Relaxed surfaces of CsAsSeS5 (Pmn21)

Miller indices refer to the conventional cell with roughly a = 7.7 Å, b = 8.1 Å, c = 7.6 Å. A slab's termination, or an adsorbate's site, needn't be the most stable one. Unless it was free, the lattice is the bulk crystal's, which may come from another functional.

A (101) slab (4 As, 4 Cs, 20 S and 4 Se atoms), relaxed in r2SCAN+rVV10 with the first 8 atoms held:
32
Lattice="8.0632 0 0 0 10.8037 0 0 0 27.1813" pbc="T T F"
Cs 7.643 3.205 13.591
Cs 0.42 8.607 13.591
S 2.492 0.81 14.148
S 5.571 6.211 14.148
S 4.56 0.726 14.26
S 3.503 6.127 14.26
S 3.129 4.114 14.52
S 4.935 9.516 14.52
S 3.191 0.974 8.169
S 4.132 6.309 8.174
S 2.532 9.845 8.446
S 5.204 0.886 8.643
S 4.877 4.433 8.588
S 2.107 6.186 8.575
Cs 7.021 8.467 8.81
S 2.4 9.654 10.498
S 4.862 4.311 10.652
As 2.191 6.166 10.888
As 5.085 0.781 10.96
S 2.874 3.957 11.118
S 4.352 9.365 11.126
Se 7.997 5.913 11.211
Se 7.32 0.352 11.255
Se 0.24 5.831 16.242
Se 7.815 0.428 16.256
As 2.03 0.493 16.413
As 6.033 6.019 16.423
S 3.472 3.839 16.534
S 4.576 9.228 16.522
S 2.513 9.045 16.629
S 5.532 3.726 16.656
Cs 0.441 3.11 18.458

A (203) slab (10 As, 10 Cs, 50 S and 10 Se atoms), relaxed in r2SCAN+rVV10 with the first 32 atoms held:
80
Lattice="8.0632 0 0 0 27.6547 0 0 0 28.1318" pbc="T T F"
S 3.503 7.913 12.243
S 5.571 7.785 12.301
Se 0.244 9.931 12.371
S 3.129 19.197 12.443
Cs 0.42 23.784 12.41
S 5.571 21.326 12.488
As 6.026 10.053 12.557
S 3.503 21.222 12.582
S 4.56 13.21 13.298
S 2.492 13.083 13.356
Se 7.819 15.229 13.425
Cs 7.643 1.427 13.465
S 4.935 24.494 13.498
S 2.492 26.624 13.543
As 2.037 15.351 13.612
S 4.56 26.519 13.636
S 5.571 18.381 14.411
S 3.503 18.508 14.353
Cs 0.42 6.725 14.52
Se 0.244 20.526 14.48
S 3.129 2.138 14.553
S 5.571 4.267 14.598
S 3.503 4.163 14.691
As 6.026 20.648 14.667
S 4.56 23.806 15.408
S 2.492 23.679 15.466
Se 7.819 25.824 15.535
S 4.935 7.435 15.608
Cs 7.643 12.022 15.574
S 4.56 9.46 15.746
S 2.492 9.565 15.653
As 2.037 25.946 15.722
S 4.134 0.375 7.366
S 3.2 26.19 7.407
S 6.086 0.017 7.95
S 5.657 3.605 8.477
S 4.873 5.521 8.513
Cs 1.312 1.907 8.893
S 2.966 5.221 9.298
S 3.038 25.707 9.416
Cs 7.863 7.275 9.782
S 4.936 25.103 9.966
As 5.793 27.235 10.219
S 3.18 8.531 10.287
S 3.568 10.555 10.283
S 5.646 10.627 10.301
S 5.911 3.119 10.473
Cs 0.418 13.06 10.601
Se 8.001 26.757 10.562
S 4.085 2.504 11.203
S 4.903 13.843 11.352
S 4.524 15.87 11.351
S 2.449 15.983 11.351
Se 0.993 4.326 11.605
As 3.276 4.674 11.592
Cs 7.644 18.407 11.675
Se 0.306 3.46 16.321
S 3.549 1.458 16.445
S 5.605 1.275 16.492
S 3.189 12.785 16.591
S 3.507 14.834 16.701
S 5.584 14.957 16.717
As 6.157 3.545 16.775
Cs 0.442 17.424 16.934
Se 7.747 8.801 17.329
S 2.415 6.599 17.525
S 4.472 6.726 17.486
Cs 7.702 22.714 17.664
As 1.901 8.868 17.817
S 4.885 18.164 17.77
S 4.619 20.219 17.814
S 2.551 20.413 17.848
Se 0.307 14.138 18.387
S 3.59 12.108 18.489
S 5.646 11.972 18.585
As 6.15 14.225 18.883
Se 7.842 19.745 19.638
S 4.513 17.569 19.703
S 2.458 17.536 19.873
As 2.02 19.813 20.052
